Relaxed crystal structures

InAl4Sb5 (Imm2), relaxed in HSEsol:
{"group": "Imm2", "cell": {"a": 4.38, "b": 21.901, "c": 6.191}, "sites": [["In", "2a", 0, 0, 0], ["Al", "4d", 0, 0.2021, 0.0001], ["Al", "4d", 0, 0.3976, 0.999], ["Sb", "2b", 0, 0.5, 0.226], ["Sb", "4d", 0, 0.105, 0.256], ["Sb", "4d", 0, 0.3, 0.2544]]}
